Relaxed structures from a DFT study of an adatom of S on free-standing monolayer 2H-MoS2

They can include metastable forms and reference structures, such as a clean host or a free molecule. Learned potentials proposed many of the starting structures, and made any amorphous part.

A slab (Mo36S73, charge -2, net moment 2 μB), relaxed in r2SCAN+rVV10:
109
Lattice="19.0338 0 0 -9.5169 16.4837 0 0 0 19" pbc="T T F"
S 0.003 1.833 7.034
S 3.187 1.828 6.999
S 6.351 1.83 7.009
S 9.518 1.831 7.009
S 12.687 1.83 7.008
S 15.85 1.828 6.998
S -1.587 4.593 6.998
S 1.59 4.593 6.999
S 4.76 4.58 7.008
S 7.933 4.579 7.007
S 11.104 4.579 7.007
S 14.277 4.58 7.007
S -3.171 7.332 7.008
S 0.002 7.329 7.011
S 3.174 7.332 7.008
S 6.346 7.327 7.007
S 9.518 7.327 7.006
S 12.691 7.328 7.006
S -4.755 10.075 7.009
S -1.584 10.076 7.012
S 1.587 10.076 7.012
S 4.758 10.075 7.009
S 7.932 10.074 7.007
S 11.105 10.074 7.006
S -6.339 12.819 7.008
S -3.169 12.821 7.012
S 0.002 12.821 7.013
S 3.172 12.821 7.012
S 6.342 12.819 7.008
S 9.519 12.821 7.007
S -7.919 15.56 6.998
S -4.755 15.568 7.011
S -1.584 15.567 7.012
S 1.586 15.567 7.012
S 4.758 15.567 7.011
S 7.922 15.56 6.998
Mo 3.173 0.002 8.558
Mo 6.347 0 8.562
Mo 9.519 0.001 8.563
Mo 12.689 0 8.562
Mo 15.865 0.002 8.557
Mo 4.764 2.745 8.558
Mo 7.934 2.749 8.56
Mo 11.103 2.748 8.56
Mo 14.273 2.745 8.557
Mo 1.62 2.768 8.55
Mo 17.418 2.766 8.551
Mo -3.17 5.5 8.557
Mo 0.002 5.494 8.558
Mo 3.173 5.5 8.558
Mo 6.347 5.496 8.558
Mo 9.518 5.495 8.558
Mo 12.691 5.496 8.557
Mo -4.758 8.244 8.559
Mo -1.585 8.245 8.562
Mo 1.588 8.244 8.562
Mo 4.761 8.244 8.56
Mo 7.932 8.243 8.558
Mo 11.105 8.243 8.557
Mo -6.343 10.988 8.559
Mo -3.17 10.99 8.563
Mo 0.001 10.99 8.564
Mo 3.174 10.99 8.563
Mo 6.346 10.988 8.559
Mo 9.519 10.989 8.557
Mo -7.924 13.736 8.557
Mo -4.755 13.737 8.562
Mo -1.584 13.737 8.564
Mo 1.588 13.737 8.564
Mo 4.759 13.736 8.562
Mo 7.928 13.736 8.557
Mo 9.518 16.448 8.551
S 0.002 1.833 10.06
S 3.179 1.835 10.11
S 6.349 1.833 10.112
S 9.519 1.834 10.113
S 12.689 1.833 10.111
S 15.858 1.835 10.109
S -1.59 4.583 10.11
S 1.593 4.583 10.111
S 4.761 4.58 10.108
S 7.933 4.581 10.11
S 11.105 4.581 10.109
S 14.276 4.58 10.107
S -3.172 7.329 10.111
S 0.002 7.325 10.112
S 3.176 7.329 10.112
S 6.348 7.326 10.11
S 9.519 7.327 10.109
S 12.69 7.326 10.109
S -4.758 10.073 10.112
S -1.585 10.074 10.115
S 1.588 10.074 10.115
S 4.761 10.074 10.112
S 7.933 10.074 10.109
S 11.104 10.074 10.109
S -6.342 12.819 10.111
S -3.171 12.821 10.115
S 0.002 12.822 10.116
S 3.174 12.821 10.115
S 6.346 12.819 10.111
S 9.518 12.821 10.107
S -7.929 15.563 10.11
S -4.759 15.57 10.112
S -1.585 15.569 10.115
S 1.588 15.569 10.115
S 4.762 15.57 10.111
S 7.932 15.563 10.11
S -0.001 1.833 12.002

A slab (Mo36S73, charge +1, net moment 1 μB), relaxed in HSE06:
109
Lattice="18.902 0 0 -9.451 16.3696 0 0 0 19" pbc="T T F"
S -0.002 1.818 7.045
S 3.161 1.823 7.007
S 6.306 1.818 7.016
S 9.45 1.818 7.017
S 12.598 1.82 7.018
S 15.742 1.813 7.015
S 4.727 4.548 7.018
S 7.877 4.548 7.016
S 11.024 4.546 7.016
S 14.171 4.547 7.013
S -1.579 4.564 7.005
S 1.583 4.553 7.009
S -3.151 7.278 7.016
S 0 7.274 7.02
S 3.153 7.28 7.016
S 6.302 7.275 7.016
S 9.449 7.274 7.014
S 12.599 7.277 7.014
S -4.726 10.003 7.015
S -1.574 10.006 7.016
S 1.577 10.003 7.019
S 4.724 10.003 7.018
S 7.875 10.002 7.016
S 11.027 10 7.014
S -6.298 12.729 7.016
S -3.148 12.731 7.016
S 0 12.732 7.019
S 3.152 12.734 7.021
S 6.3 12.728 7.018
S 9.448 12.727 7.014
S -7.865 15.447 7.004
S -4.726 15.461 7.019
S -1.574 15.462 7.018
S 1.578 15.459 7.02
S 4.724 15.459 7.022
S 7.869 15.454 7.016
Mo 3.142 0.005 8.563
Mo 6.301 0.002 8.566
Mo 9.453 0 8.568
Mo 12.602 0.002 8.57
Mo 15.75 -0.002 8.573
Mo 1.605 2.742 8.559
Mo 4.73 2.723 8.564
Mo 7.877 2.73 8.566
Mo 11.023 2.728 8.566
Mo 14.173 2.73 8.565
Mo 17.298 2.757 8.561
Mo 0 5.449 8.565
Mo 3.149 5.463 8.565
Mo 6.302 5.457 8.565
Mo 9.451 5.457 8.564
Mo 12.599 5.459 8.563
Mo 15.747 5.456 8.563
Mo -4.727 8.185 8.564
Mo -1.576 8.188 8.565
Mo 1.577 8.183 8.567
Mo 4.728 8.185 8.566
Mo 7.876 8.185 8.564
Mo 11.023 8.183 8.563
Mo -6.301 10.912 8.564
Mo -3.152 10.912 8.565
Mo 0.001 10.912 8.567
Mo 3.151 10.914 8.568
Mo 6.299 10.91 8.567
Mo 9.453 10.91 8.563
Mo -4.723 13.638 8.565
Mo -1.576 13.643 8.566
Mo 1.574 13.64 8.569
Mo 4.729 13.641 8.57
Mo 7.874 13.637 8.566
Mo 11.025 13.638 8.563
Mo 9.464 16.332 8.561
S -0.028 1.809 10.069
S 3.157 1.823 10.115
S 6.306 1.818 10.115
S 9.45 1.819 10.116
S 12.598 1.823 10.116
S 15.744 1.824 10.118
S 1.583 4.548 10.115
S 4.727 4.548 10.112
S 7.877 4.549 10.114
S 11.025 4.548 10.113
S -1.582 4.558 10.118
S 14.169 4.55 10.114
S -3.152 7.276 10.111
S -0.002 7.271 10.113
S 3.153 7.279 10.116
S 6.303 7.274 10.114
S 9.45 7.275 10.114
S 12.599 7.277 10.112
S -4.728 10.002 10.113
S -1.575 10.005 10.115
S 1.576 10.002 10.116
S 4.725 10.002 10.116
S 7.877 10.002 10.113
S 11.027 10 10.112
S -6.3 12.729 10.111
S -3.149 12.73 10.115
S -0.002 12.731 10.116
S 3.151 12.732 10.117
S 6.303 12.726 10.117
S 9.45 12.725 10.114
S -7.87 15.448 10.117
S -4.73 15.461 10.111
S -1.575 15.461 10.115
S 1.576 15.46 10.117
S 4.723 15.459 10.121
S 7.878 15.452 10.117
S -0.053 1.798 11.996

A slab (Mo36S73, charge +1, net moment 1 μB), relaxed in rev-vdW-DF2:
109
Lattice="19.0201 0 0 -9.5101 16.4719 0 0 0 19" pbc="T T F"
S -0.002 1.829 7.014
S 3.182 1.832 6.98
S 6.345 1.829 6.991
S 9.509 1.829 6.992
S 12.677 1.831 6.993
S 15.839 1.824 6.986
S -1.589 4.593 6.979
S 1.591 4.584 6.981
S 4.755 4.576 6.993
S 7.925 4.577 6.99
S 11.094 4.574 6.99
S 14.26 4.575 6.989
S -3.17 7.323 6.991
S -0.001 7.32 6.995
S 3.172 7.326 6.992
S 6.341 7.321 6.991
S 9.507 7.32 6.989
S 12.678 7.323 6.989
S -4.756 10.066 6.99
S -1.584 10.068 6.992
S 1.587 10.065 6.994
S 4.753 10.066 6.993
S 7.923 10.066 6.991
S 11.095 10.064 6.989
S -6.338 12.81 6.991
S -3.168 12.811 6.992
S -0.001 12.811 6.994
S 3.171 12.814 6.996
S 6.339 12.809 6.993
S 9.507 12.808 6.99
S -7.913 15.544 6.979
S -4.757 15.557 6.994
S -1.584 15.559 6.993
S 1.587 15.556 6.995
S 4.753 15.556 6.998
S 7.915 15.551 6.986
Mo 1.614 2.76 8.55
Mo 17.405 2.772 8.55
Mo 9.519 16.434 8.55
Mo 3.163 0.006 8.559
Mo 6.339 0.001 8.562
Mo 9.512 0 8.563
Mo 12.68 0.003 8.565
Mo 15.851 0 8.567
Mo 4.759 2.741 8.559
Mo 7.926 2.748 8.561
Mo 11.092 2.745 8.562
Mo 14.263 2.745 8.56
Mo 0.002 5.483 8.56
Mo 3.168 5.496 8.56
Mo 6.34 5.49 8.56
Mo 9.511 5.491 8.559
Mo 12.678 5.493 8.558
Mo 15.846 5.491 8.558
Mo -4.755 8.236 8.559
Mo -1.586 8.239 8.561
Mo 1.585 8.234 8.562
Mo 4.757 8.236 8.561
Mo 7.925 8.237 8.559
Mo 11.091 8.234 8.558
Mo -6.341 10.981 8.559
Mo -3.173 10.98 8.561
Mo 0.002 10.98 8.562
Mo 3.17 10.983 8.564
Mo 6.338 10.979 8.562
Mo 9.511 10.979 8.559
Mo -4.753 13.724 8.561
Mo -1.586 13.729 8.562
Mo 1.584 13.726 8.564
Mo 4.758 13.726 8.566
Mo 7.923 13.726 8.561
Mo 11.094 13.723 8.558
S -0.018 1.824 10.076
S 3.173 1.836 10.131
S 6.344 1.83 10.131
S 9.508 1.831 10.131
S 12.678 1.835 10.132
S 15.847 1.836 10.133
S -1.591 4.581 10.131
S 1.591 4.574 10.131
S 4.755 4.576 10.127
S 7.926 4.578 10.129
S 11.095 4.576 10.129
S 14.26 4.578 10.129
S -3.172 7.321 10.128
S -0.002 7.316 10.129
S 3.172 7.324 10.131
S 6.342 7.32 10.13
S 9.508 7.32 10.129
S 12.678 7.323 10.128
S -4.758 10.065 10.129
S -1.586 10.068 10.131
S 1.586 10.065 10.132
S 4.754 10.065 10.132
S 7.926 10.066 10.129
S 11.095 10.063 10.128
S -6.34 12.81 10.128
S -3.169 12.81 10.131
S -0.003 12.811 10.132
S 3.17 12.812 10.134
S 6.342 12.807 10.133
S 9.509 12.807 10.129
S -7.923 15.549 10.131
S -4.761 15.558 10.128
S -1.586 15.559 10.132
S 1.585 15.556 10.134
S 4.754 15.557 10.136
S 7.929 15.552 10.133
S -0.035 1.817 12.021

A slab (Mo36S73), relaxed in rev-vdW-DF2:
109
Lattice="19.0201 0 0 -9.5101 16.4719 0 0 0 19" pbc="T T F"
S -0.003 1.846 6.981
S 3.173 1.846 6.981
S 6.341 1.831 6.996
S 9.511 1.83 6.998
S 12.679 1.83 6.997
S 15.849 1.831 6.995
S -1.586 4.581 6.997
S 1.585 4.579 6.999
S 4.756 4.581 6.997
S 7.925 4.576 6.997
S 11.095 4.575 6.998
S 14.265 4.576 6.997
S -3.169 7.322 7
S 0 7.323 7.002
S 3.169 7.322 7.002
S 6.339 7.321 7
S 9.509 7.32 6.997
S 12.681 7.32 6.997
S -4.751 10.063 6.997
S -1.583 10.066 7.002
S 1.585 10.066 7.003
S 4.753 10.066 7.001
S 7.921 10.063 6.997
S 11.095 10.065 6.995
S -6.328 12.801 6.981
S -3.167 12.81 6.999
S 0.001 12.81 7.002
S 3.169 12.81 7.002
S 6.337 12.81 6.999
S 9.498 12.801 6.981
S -7.925 15.557 7.007
S -4.74 15.552 6.981
S -1.58 15.555 6.997
S 1.585 15.555 7
S 4.75 15.555 6.997
S 7.909 15.551 6.981
Mo 3.198 0.017 8.544
Mo 18.991 0.016 8.544
Mo 11.095 13.694 8.544
Mo 9.511 0 8.567
Mo 12.679 0 8.567
Mo -1.583 2.749 8.561
Mo 1.585 2.742 8.559
Mo 4.753 2.749 8.561
Mo 7.926 2.746 8.564
Mo 11.095 2.745 8.565
Mo 14.265 2.746 8.564
Mo -3.171 5.491 8.566
Mo -0.001 5.491 8.568
Mo 3.171 5.491 8.568
Mo 6.341 5.491 8.566
Mo 9.51 5.491 8.565
Mo 12.68 5.491 8.565
Mo -4.755 8.235 8.566
Mo -1.585 8.236 8.57
Mo 1.585 8.236 8.571
Mo 4.755 8.236 8.569
Mo 7.925 8.235 8.566
Mo 11.095 8.235 8.564
Mo -6.336 10.981 8.561
Mo -3.17 10.98 8.568
Mo 0 10.981 8.571
Mo 3.17 10.981 8.571
Mo 6.34 10.98 8.567
Mo 9.506 10.981 8.561
Mo -4.758 13.728 8.559
Mo -1.584 13.727 8.568
Mo 1.585 13.726 8.57
Mo 4.754 13.727 8.567
Mo 7.928 13.728 8.559
Mo -3.168 16.468 8.561
Mo 6.338 16.469 8.561
S -0.004 1.827 10.127
S 3.173 1.827 10.127
S 6.339 1.83 10.129
S 9.51 1.831 10.134
S 12.68 1.831 10.133
S 15.851 1.83 10.129
S -1.586 4.575 10.134
S 1.585 4.57 10.132
S 4.756 4.575 10.134
S 7.926 4.575 10.133
S 11.095 4.576 10.133
S 14.265 4.575 10.133
S -3.171 7.32 10.136
S 0 7.32 10.138
S 3.17 7.32 10.138
S 6.341 7.32 10.135
S 9.511 7.321 10.133
S 12.679 7.321 10.133
S -4.756 10.066 10.134
S -1.586 10.067 10.138
S 1.585 10.066 10.139
S 4.756 10.066 10.138
S 7.926 10.066 10.134
S 11.095 10.067 10.129
S -6.345 12.81 10.127
S -3.175 12.814 10.132
S -0.001 12.812 10.138
S 3.171 12.812 10.138
S 6.345 12.814 10.132
S 9.514 12.81 10.127
S -7.926 15.557 10.073
S -4.756 15.561 10.127
S -1.585 15.558 10.134
S 1.585 15.558 10.136
S 4.755 15.558 10.134
S 7.926 15.561 10.127
S -7.929 15.558 12.019

A slab (Mo81S163), relaxed in r2SCAN+rVV10:
244
Lattice="28.5506 0 0 -14.2753 24.7256 0 0 0 19" pbc="T T F"
S -0.003 1.847 7.001
S 3.175 1.847 7.002
S 6.346 1.832 7.015
S 9.517 1.831 7.018
S 12.689 1.831 7.019
S 15.861 1.831 7.019
S 19.034 1.831 7.019
S 22.205 1.831 7.018
S 25.377 1.832 7.015
S -1.587 4.584 7.017
S 1.586 4.582 7.018
S 4.759 4.584 7.017
S 7.931 4.579 7.018
S 11.103 4.579 7.019
S 14.275 4.579 7.019
S 17.448 4.579 7.019
S 20.62 4.579 7.019
S 23.792 4.579 7.018
S -3.172 7.326 7.019
S 0 7.327 7.021
S 3.172 7.327 7.02
S 6.345 7.326 7.019
S 9.517 7.326 7.019
S 12.689 7.326 7.019
S 15.861 7.326 7.019
S 19.034 7.326 7.019
S 22.206 7.326 7.019
S -4.758 10.073 7.019
S -1.586 10.073 7.019
S 1.586 10.073 7.019
S 4.758 10.073 7.019
S 7.931 10.073 7.019
S 11.103 10.073 7.019
S 14.275 10.073 7.019
S 17.448 10.073 7.019
S 20.62 10.073 7.019
S -6.345 12.821 7.019
S -3.172 12.821 7.019
S 0 12.821 7.019
S 3.172 12.821 7.019
S 6.345 12.821 7.019
S 9.517 12.821 7.019
S 12.689 12.821 7.019
S 15.861 12.821 7.019
S 19.034 12.821 7.019
S -7.931 15.568 7.019
S -4.758 15.568 7.019
S -1.586 15.568 7.019
S 1.586 15.568 7.019
S 4.758 15.568 7.019
S 7.931 15.568 7.019
S 11.102 15.568 7.019
S 14.275 15.567 7.018
S 17.448 15.568 7.018
S -9.513 18.312 7.017
S -6.343 18.315 7.021
S -3.172 18.315 7.019
S 0 18.315 7.019
S 3.172 18.315 7.019
S 6.345 18.315 7.02
S 9.516 18.315 7.02
S 12.685 18.312 7.016
S 15.861 18.314 7.015
S -11.091 21.052 7.002
S -7.928 21.061 7.019
S -4.758 21.062 7.021
S -1.586 21.062 7.019
S 1.586 21.062 7.019
S 4.758 21.062 7.019
S 7.93 21.062 7.021
S 11.1 21.061 7.018
S 14.263 21.052 7.001
S -12.689 23.81 7.027
S -9.502 23.805 7.002
S -6.34 23.808 7.017
S -3.172 23.81 7.019
S 0 23.81 7.019
S 3.172 23.81 7.019
S 6.345 23.809 7.02
S 9.512 23.808 7.017
S 12.674 23.805 7.001
Mo 3.2 0.016 8.553
Mo 9.517 0 8.574
Mo 12.689 0 8.575
Mo 15.861 0 8.575
Mo 19.034 0 8.575
Mo 22.205 0 8.574
Mo 28.523 0.016 8.552
Mo 1.586 2.745 8.567
Mo 7.931 2.748 8.572
Mo 11.103 2.747 8.575
Mo 14.275 2.747 8.575
Mo 17.448 2.747 8.575
Mo 20.62 2.747 8.574
Mo 23.792 2.748 8.572
Mo -1.585 2.751 8.569
Mo 4.757 2.751 8.569
Mo -3.173 5.495 8.574
Mo -0.001 5.495 8.575
Mo 3.173 5.495 8.575
Mo 6.345 5.495 8.574
Mo 9.517 5.495 8.575
Mo 12.689 5.495 8.575
Mo 15.861 5.495 8.575
Mo 19.034 5.495 8.575
Mo 22.206 5.495 8.574
Mo -4.758 8.242 8.575
Mo -1.586 8.242 8.576
Mo 1.586 8.242 8.577
Mo 4.758 8.242 8.575
Mo 7.931 8.242 8.575
Mo 11.103 8.242 8.575
Mo 14.275 8.242 8.575
Mo 17.448 8.242 8.575
Mo 20.62 8.242 8.575
Mo -6.345 10.989 8.575
Mo -3.172 10.989 8.575
Mo 0 10.989 8.575
Mo 3.172 10.989 8.575
Mo 6.345 10.989 8.575
Mo 9.517 10.989 8.575
Mo 12.689 10.989 8.575
Mo 15.861 10.989 8.575
Mo 19.034 10.989 8.575
Mo -7.931 13.736 8.575
Mo -4.758 13.736 8.575
Mo -1.586 13.736 8.575
Mo 1.586 13.736 8.575
Mo 4.758 13.736 8.575
Mo 7.931 13.736 8.575
Mo 11.103 13.736 8.575
Mo 14.275 13.736 8.574
Mo 17.448 13.736 8.575
Mo -9.517 16.483 8.574
Mo -6.345 16.484 8.575
Mo -3.172 16.484 8.575
Mo 0 16.484 8.575
Mo 3.172 16.484 8.575
Mo 6.345 16.484 8.575
Mo 9.517 16.484 8.576
Mo 12.689 16.483 8.574
Mo 15.861 16.483 8.572
Mo -11.099 19.231 8.569
Mo -7.931 19.23 8.575
Mo -4.759 19.231 8.577
Mo -1.586 19.231 8.575
Mo 1.586 19.231 8.575
Mo 4.758 19.231 8.575
Mo 7.931 19.231 8.577
Mo 11.103 19.23 8.575
Mo 14.271 19.23 8.569
Mo 15.861 21.946 8.552
Mo -9.519 21.98 8.567
Mo -6.344 21.979 8.575
Mo -3.172 21.978 8.575
Mo 0 21.978 8.575
Mo 3.172 21.978 8.575
Mo 6.345 21.978 8.576
Mo 9.516 21.978 8.575
Mo 12.691 21.98 8.567
Mo -7.928 24.722 8.569
Mo 11.1 24.722 8.569
S -0.004 1.828 10.122
S 3.175 1.829 10.122
S 6.344 1.831 10.125
S 9.517 1.832 10.13
S 12.689 1.831 10.131
S 15.861 1.831 10.131
S 19.034 1.831 10.131
S 22.206 1.832 10.13
S 25.379 1.831 10.125
S -1.587 4.579 10.129
S 1.586 4.574 10.128
S 4.759 4.579 10.129
S 7.931 4.578 10.129
S 11.103 4.579 10.131
S 14.275 4.579 10.131
S 17.448 4.579 10.131
S 20.62 4.579 10.13
S 23.792 4.578 10.13
S -3.173 7.326 10.131
S 0 7.325 10.133
S 3.172 7.325 10.132
S 6.345 7.326 10.131
S 9.517 7.326 10.131
S 12.689 7.326 10.131
S 15.861 7.326 10.131
S 19.034 7.326 10.131
S 22.206 7.326 10.131
S -4.758 10.073 10.131
S -1.586 10.073 10.131
S 1.586 10.073 10.131
S 4.758 10.073 10.131
S 7.931 10.073 10.131
S 11.103 10.073 10.131
S 14.275 10.073 10.131
S 17.448 10.073 10.131
S 20.62 10.073 10.131
S -6.345 12.821 10.131
S -3.172 12.821 10.131
S 0 12.821 10.131
S 3.172 12.821 10.131
S 6.345 12.821 10.131
S 9.517 12.821 10.131
S 12.689 12.821 10.131
S 15.861 12.821 10.131
S 19.034 12.821 10.131
S -7.931 15.568 10.131
S -4.758 15.568 10.131
S -1.586 15.568 10.131
S 1.586 15.568 10.131
S 4.758 15.568 10.131
S 7.931 15.568 10.131
S 11.104 15.568 10.131
S 14.276 15.568 10.129
S 17.447 15.568 10.129
S -9.518 18.315 10.129
S -6.345 18.315 10.133
S -3.172 18.315 10.131
S 0 18.315 10.131
S 3.172 18.315 10.131
S 6.345 18.315 10.131
S 9.518 18.315 10.132
S 12.69 18.315 10.129
S 15.861 18.316 10.125
S -11.108 21.061 10.122
S -7.935 21.065 10.128
S -4.759 21.063 10.133
S -1.586 21.062 10.131
S 1.586 21.062 10.131
S 4.758 21.062 10.131
S 7.931 21.063 10.133
S 11.107 21.065 10.128
S 14.279 21.061 10.122
S -12.69 23.81 10.072
S -9.518 23.814 10.122
S -6.345 23.811 10.13
S -3.172 23.81 10.131
S 0 23.81 10.131
S 3.172 23.81 10.131
S 6.345 23.81 10.131
S 9.517 23.811 10.129
S 12.69 23.814 10.122
S -12.693 23.811 11.999
